Relaxed structures from a DFT study of RuO(C2H5)F3 adsorbed on Ru(0001)

They can include metastable forms and reference structures, such as a clean host or a free molecule. Learned potentials proposed many of the starting structures, and made any amorphous part.

A slab (C2F3H5ORu65), relaxed in rev-vdW-DF2 with the first 32 atoms held:
76
Lattice="10.8425 0 0 -5.4212 9.3898 0 0 0 25" pbc="T T F"
Ru 0 1.565 6
Ru 2.711 1.565 6
Ru 5.421 1.565 6
Ru 8.132 1.565 6
Ru -1.355 3.912 6
Ru 1.355 3.912 6
Ru 4.066 3.912 6
Ru 6.777 3.912 6
Ru -2.711 6.26 6
Ru 0 6.26 6
Ru 2.711 6.26 6
Ru 5.421 6.26 6
Ru -4.066 8.607 6
Ru -1.355 8.607 6
Ru 1.355 8.607 6
Ru 4.066 8.607 6
Ru 1.355 0.783 8.138
Ru 4.066 0.783 8.138
Ru 6.777 0.783 8.138
Ru 9.487 0.783 8.138
Ru 0 3.13 8.138
Ru 2.711 3.13 8.138
Ru 5.421 3.13 8.138
Ru 8.132 3.13 8.138
Ru -1.355 5.477 8.138
Ru 1.355 5.477 8.138
Ru 4.066 5.477 8.138
Ru 6.777 5.477 8.138
Ru -2.711 7.825 8.138
Ru 0 7.825 8.138
Ru 2.711 7.825 8.138
Ru 5.421 7.825 8.138
Ru -0.013 6.265 10.245
Ru 2.746 6.274 10.218
Ru 0.004 1.559 10.278
Ru 2.713 1.558 10.276
Ru 5.423 1.559 10.268
Ru 8.14 1.564 10.27
Ru -1.351 3.91 10.29
Ru 1.355 3.897 10.269
Ru 4.07 3.915 10.298
Ru 6.782 3.907 10.277
Ru -2.708 6.25 10.28
Ru 5.428 6.248 10.28
Ru -4.05 8.608 10.278
Ru -1.354 8.609 10.266
Ru 1.376 8.6 10.289
Ru 4.054 8.605 10.284
Ru 1.357 0.738 12.325
Ru 9.471 0.742 12.329
Ru 4.076 0.773 12.323
Ru 6.787 0.778 12.335
Ru 5.447 3.129 12.333
Ru 8.103 3.111 12.331
Ru 1.323 5.5 12.257
Ru 6.74 5.476 12.332
Ru -2.719 7.829 12.325
Ru 5.463 7.848 12.326
Ru -0.018 7.862 12.313
Ru -0.035 3.084 12.375
Ru 2.744 3.08 12.373
Ru -1.325 5.493 12.365
Ru 4.131 5.457 12.395
Ru 2.704 7.848 12.405
O 2.635 6.115 13.675
F -0.676 5.59 14.415
F 2.818 3.441 14.501
Ru 1.192 4.628 14.497
F -0.004 3.042 14.567
H 2.384 6.123 16.239
C 1.385 5.662 16.266
H 0.597 6.429 16.283
H 1.987 3.81 17.252
H 0.229 4.136 17.308
C 1.226 4.6 17.334
H 1.343 5.058 18.334

A slab (C2F3H5ORu65), relaxed in rev-vdW-DF2 with the first 32 atoms held:
76
Lattice="10.8425 0 0 -5.4212 9.3898 0 0 0 25" pbc="T T F"
Ru 0 1.565 6
Ru 2.711 1.565 6
Ru 5.421 1.565 6
Ru 8.132 1.565 6
Ru -1.355 3.912 6
Ru 1.355 3.912 6
Ru 4.066 3.912 6
Ru 6.777 3.912 6
Ru -2.711 6.26 6
Ru 0 6.26 6
Ru 2.711 6.26 6
Ru 5.421 6.26 6
Ru -4.066 8.607 6
Ru -1.355 8.607 6
Ru 1.355 8.607 6
Ru 4.066 8.607 6
Ru 1.355 0.783 8.138
Ru 4.066 0.783 8.138
Ru 6.777 0.783 8.138
Ru 9.487 0.783 8.138
Ru 0 3.13 8.138
Ru 2.711 3.13 8.138
Ru 5.421 3.13 8.138
Ru 8.132 3.13 8.138
Ru -1.355 5.477 8.138
Ru 1.355 5.477 8.138
Ru 4.066 5.477 8.138
Ru 6.777 5.477 8.138
Ru -2.711 7.825 8.138
Ru 0 7.825 8.138
Ru 2.711 7.825 8.138
Ru 5.421 7.825 8.138
Ru 5.422 6.229 10.241
Ru -4.024 8.623 10.217
Ru 0.011 1.559 10.297
Ru 2.708 1.569 10.275
Ru 5.434 1.567 10.278
Ru 8.135 1.556 10.278
Ru -1.353 3.904 10.267
Ru 1.36 3.908 10.28
Ru 4.062 3.906 10.282
Ru 6.786 3.903 10.27
Ru -2.704 6.27 10.287
Ru 0.01 6.255 10.269
Ru 2.715 6.259 10.292
Ru -1.357 8.591 10.287
Ru 1.365 8.601 10.282
Ru 4.056 8.601 10.267
Ru 5.457 7.775 12.237
Ru 4.103 0.798 12.327
Ru 6.73 0.806 12.327
Ru 2.692 3.091 12.335
Ru 5.423 3.121 12.326
Ru 8.126 3.14 12.325
Ru 0.012 3.159 12.335
Ru 6.797 5.437 12.314
Ru -1.352 5.474 12.334
Ru 1.328 5.46 12.332
Ru -0.033 7.824 12.324
Ru 1.362 0.832 12.397
Ru 9.474 0.839 12.381
Ru 4.093 5.498 12.362
Ru -2.717 7.828 12.391
Ru 2.646 7.8 12.402
O -4.327 8.637 13.728
F 4.404 6.121 14.391
Ru 4.491 8.221 14.407
F 9.746 0.828 14.514
F 2.514 7.965 14.581
H 6.401 6.141 15.934
H -3.524 7.675 15.957
C 5.195 7.897 16.344
C 6.488 7.124 16.42
H 5.269 8.923 16.742
H 4.345 7.366 16.804
H 6.759 6.942 17.476

A slab (C2F3H5ORu65), relaxed in rev-vdW-DF2 with the first 32 atoms held:
76
Lattice="10.8425 0 0 -5.4212 9.3898 0 0 0 25" pbc="T T F"
Ru 0 1.565 6
Ru 2.711 1.565 6
Ru 5.421 1.565 6
Ru 8.132 1.565 6
Ru -1.355 3.912 6
Ru 1.355 3.912 6
Ru 4.066 3.912 6
Ru 6.777 3.912 6
Ru -2.711 6.26 6
Ru 0 6.26 6
Ru 2.711 6.26 6
Ru 5.421 6.26 6
Ru -4.066 8.607 6
Ru -1.355 8.607 6
Ru 1.355 8.607 6
Ru 4.066 8.607 6
Ru 1.355 0.783 8.138
Ru 4.066 0.783 8.138
Ru 6.777 0.783 8.138
Ru 9.487 0.783 8.138
Ru 0 3.13 8.138
Ru 2.711 3.13 8.138
Ru 5.421 3.13 8.138
Ru 8.132 3.13 8.138
Ru -1.355 5.477 8.138
Ru 1.355 5.477 8.138
Ru 4.066 5.477 8.138
Ru 6.777 5.477 8.138
Ru -2.711 7.825 8.138
Ru 0 7.825 8.138
Ru 2.711 7.825 8.138
Ru 5.421 7.825 8.138
Ru -1.377 3.92 10.241
Ru 1.393 3.93 10.215
Ru -0.004 1.55 10.27
Ru 2.712 1.567 10.301
Ru 5.426 1.56 10.28
Ru 8.14 1.56 10.294
Ru 4.075 3.9 10.276
Ru 6.777 3.902 10.283
Ru -2.709 6.262 10.268
Ru 0.02 6.252 10.285
Ru 2.701 6.257 10.285
Ru 5.435 6.257 10.277
Ru -4.066 8.606 10.281
Ru -1.356 8.601 10.267
Ru 1.363 8.608 10.269
Ru 4.07 8.607 10.282
Ru -0.015 3.194 12.239
Ru 4.096 0.774 12.334
Ru 6.751 0.762 12.332
Ru 5.381 3.126 12.334
Ru -1.367 5.512 12.312
Ru 4.101 5.496 12.326
Ru 6.771 5.479 12.328
Ru -2.704 7.809 12.325
Ru 0.005 7.826 12.332
Ru 2.697 7.793 12.327
Ru 5.42 7.765 12.326
Ru 1.397 0.735 12.386
Ru 9.434 0.724 12.401
Ru 2.753 3.114 12.398
Ru 8.171 3.138 12.365
Ru 1.353 5.467 12.385
O 1.249 3.639 13.749
Ru -0.099 2.089 14.397
F 8.898 3.098 14.39
F 1.538 0.925 14.514
F 9.51 0.515 14.569
H 1.431 4.367 16.206
C 0.018 2.728 16.373
H 2.189 2.779 16.488
H -0.871 3.359 16.52
C 1.319 3.406 16.728
H -0.119 1.759 16.887
H 1.349 3.613 17.813

A slab (C2F3H5ORu65), relaxed in rev-vdW-DF2 with the first 32 atoms held:
76
Lattice="10.8425 0 0 -5.4212 9.3898 0 0 0 25" pbc="T T F"
Ru 0 1.565 6
Ru 2.711 1.565 6
Ru 5.421 1.565 6
Ru 8.132 1.565 6
Ru -1.355 3.912 6
Ru 1.355 3.912 6
Ru 4.066 3.912 6
Ru 6.777 3.912 6
Ru -2.711 6.26 6
Ru 0 6.26 6
Ru 2.711 6.26 6
Ru 5.421 6.26 6
Ru -4.066 8.607 6
Ru -1.355 8.607 6
Ru 1.355 8.607 6
Ru 4.066 8.607 6
Ru 1.355 0.783 8.138
Ru 4.066 0.783 8.138
Ru 6.777 0.783 8.138
Ru 9.487 0.783 8.138
Ru 0 3.13 8.138
Ru 2.711 3.13 8.138
Ru 5.421 3.13 8.138
Ru 8.132 3.13 8.138
Ru -1.355 5.477 8.138
Ru 1.355 5.477 8.138
Ru 4.066 5.477 8.138
Ru 6.777 5.477 8.138
Ru -2.711 7.825 8.138
Ru 0 7.825 8.138
Ru 2.711 7.825 8.138
Ru 5.421 7.825 8.138
Ru 8.169 1.578 10.219
Ru 1.357 8.584 10.245
Ru -0.002 1.548 10.286
Ru 2.715 1.562 10.279
Ru 5.414 1.562 10.267
Ru -1.359 3.914 10.278
Ru 1.371 3.915 10.279
Ru 4.066 3.908 10.273
Ru 6.79 3.906 10.295
Ru -2.705 6.256 10.277
Ru -0.003 6.255 10.28
Ru 2.72 6.25 10.268
Ru 5.424 6.252 10.268
Ru -4.056 8.602 10.269
Ru -1.35 8.602 10.289
Ru 4.073 8.617 10.29
Ru 6.777 0.739 12.256
Ru 1.314 0.783 12.325
Ru 0.044 3.148 12.327
Ru 2.676 3.147 12.326
Ru -1.371 5.44 12.335
Ru 1.357 5.465 12.323
Ru 4.066 5.487 12.324
Ru 6.792 5.498 12.334
Ru -2.737 7.805 12.33
Ru 2.731 7.78 12.314
Ru 5.425 7.827 12.335
Ru 4.017 0.766 12.377
Ru 9.507 0.764 12.405
Ru 5.403 3.181 12.37
Ru 8.146 3.193 12.394
Ru 0.03 7.836 12.363
O 7.974 1.559 13.67
F 0.435 8.349 14.41
Ru 5.964 1.06 14.5
F 5.758 3.061 14.499
F 3.989 0.82 14.57
H 7.863 1.313 16.231
C 6.963 0.68 16.258
H 1.809 9.004 16.262
H 5.073 0.431 17.311
C 5.97 1.066 17.333
H 5.662 2.119 17.258
H 6.434 0.939 18.33

A slab (C2F3H5ORu65), relaxed in rev-vdW-DF2 with the first 32 atoms held:
76
Lattice="10.8425 0 0 -5.4212 9.3898 0 0 0 25" pbc="T T F"
Ru 0 1.565 6
Ru 2.711 1.565 6
Ru 5.421 1.565 6
Ru 8.132 1.565 6
Ru -1.355 3.912 6
Ru 1.355 3.912 6
Ru 4.066 3.912 6
Ru 6.777 3.912 6
Ru -2.711 6.26 6
Ru 0 6.26 6
Ru 2.711 6.26 6
Ru 5.421 6.26 6
Ru -4.066 8.607 6
Ru -1.355 8.607 6
Ru 1.355 8.607 6
Ru 4.066 8.607 6
Ru 1.355 0.783 8.138
Ru 4.066 0.783 8.138
Ru 6.777 0.783 8.138
Ru 9.487 0.783 8.138
Ru 0 3.13 8.138
Ru 2.711 3.13 8.138
Ru 5.421 3.13 8.138
Ru 8.132 3.13 8.138
Ru -1.355 5.477 8.138
Ru 1.355 5.477 8.138
Ru 4.066 5.477 8.138
Ru 6.777 5.477 8.138
Ru -2.711 7.825 8.138
Ru 0 7.825 8.138
Ru 2.711 7.825 8.138
Ru 5.421 7.825 8.138
Ru 5.405 6.272 10.22
Ru 0.009 1.559 10.283
Ru 2.721 1.556 10.264
Ru 5.423 1.558 10.268
Ru 8.147 1.554 10.275
Ru -1.354 3.917 10.3
Ru 1.355 3.912 10.264
Ru 4.07 3.918 10.279
Ru 6.791 3.885 10.25
Ru -2.69 6.247 10.268
Ru 2.722 6.247 10.284
Ru -0.006 6.257 10.282
Ru -4.061 8.598 10.298
Ru -1.353 8.601 10.274
Ru 1.363 8.608 10.276
Ru 4.079 8.612 10.271
Ru 9.514 0.746 12.329
Ru 1.347 0.823 12.334
Ru 4.098 0.81 12.322
Ru 6.779 0.771 12.322
Ru 0.028 3.114 12.327
Ru 2.701 3.117 12.325
Ru 5.399 3.108 12.313
Ru 1.372 5.485 12.319
Ru 4.081 5.486 12.347
Ru 6.704 5.45 12.272
Ru 2.69 7.83 12.323
Ru 0.065 7.861 12.328
Ru 8.11 3.145 12.362
Ru -1.276 5.457 12.427
Ru 5.432 7.836 12.406
Ru -2.687 7.869 12.437
O 5.881 6.378 13.859
H -2.716 8.878 13.934
F 7.859 3.664 14.315
Ru -2.968 6.009 14.35
F -0.979 5.541 14.512
C -2.769 7.99 14.774
H -0.624 7.997 15.198
H -3.736 8.274 15.227
C -1.579 8.275 15.672
H -1.531 9.346 15.934
F -3.266 5.704 16.207
H -1.68 7.694 16.601
